Relaxed point defects in CoNi7Si8 (P-1)

Each is one defect in a periodic cell, named by the atoms that it adds and removes. Nearby atoms may have rearranged, and its site needn't be the most stable one. Unless it was free, the lattice is the bulk crystal's, which may come from another functional.

One interstitial Al atom (AlCo4Ni28Si32), relaxed in r2SCAN with the lattice free:
65
Lattice="4.1455 -3.8339 -6.7641 -8.2807 7.6324 0.0338 6.9197 7.5313 0.016" pbc="T T T"
Si 5.089 0.598 -6.001
Si 0.294 9.014 -6.006
Ni 2.906 0.625 -5.883
Si 0.737 1.494 -5.877
Ni 4.194 2.977 -5.908
Ni -1.125 4.42 -5.912
Ni 6.462 4.521 -5.878
Si 1.174 4.598 -5.881
Si 4.197 5.236 -5.855
Si -3.383 5.292 -5.853
Ni 0.122 6.74 -5.869
Ni 7.7 6.745 -5.872
Ni 2.365 8.189 -5.857
Si 4.613 8.42 -5.866
Ni 3.571 10.551 -5.857
Ni 6.562 2.153 -5.815
Si 8.742 4.587 -5.849
Si 2.346 -1.009 -4.182
Ni -0.756 0.713 -4.205
Si 2.696 2.237 -4.211
Si -1.775 2.86 -4.194
Ni 0.48 3.052 -4.184
Co -4.896 4.543 -4.189
Co 2.712 4.475 -4.185
Si -1.414 5.833 -4.182
Si 1.699 6.56 -4.191
Ni 3.955 6.823 -4.202
Ni -3.621 6.851 -4.16
Si 2.041 9.821 -4.194
Si 5.705 3.11 -4.063
Si 6.198 5.984 -4.142
Al -1.375 8.258 -4.062
Ni -0.156 10.604 -4.081
Co 0.087 6.801 -2.591
Ni 2.936 0.634 -2.529
Si 0.746 1.432 -2.547
Ni -1.14 4.418 -2.466
Si 1.129 4.674 -2.536
Si -3.391 5.28 -2.496
Si 4.198 5.265 -2.518
Co 7.711 6.732 -2.504
Ni 2.358 8.224 -2.54
Si 4.605 8.413 -2.508
Ni 3.556 10.553 -2.504
Si 0.47 12.261 -2.496
Ni 4.166 2.998 -2.445
Ni 6.48 4.44 -2.433
Si -3.149 8.52 -2.392
Si 0.239 9.08 -2.358
Si 1.618 6.724 -0.966
Ni 0.445 3.008 -0.903
Ni 2.701 4.422 -0.879
Ni 3.956 6.852 -0.857
Ni -1.425 8.296 -0.85
Ni -0.762 0.741 -0.809
Si 2.671 2.186 -0.819
Si -1.822 2.846 -0.822
Ni -4.889 4.548 -0.805
Si -1.425 6.037 -0.85
Si 6.22 6.024 -0.835
Si -5.952 6.671 -0.821
Ni -3.676 6.86 -0.809
Si 2.067 9.822 -0.808
Si -2.443 10.434 -0.782
Ni -0.179 10.663 -0.763
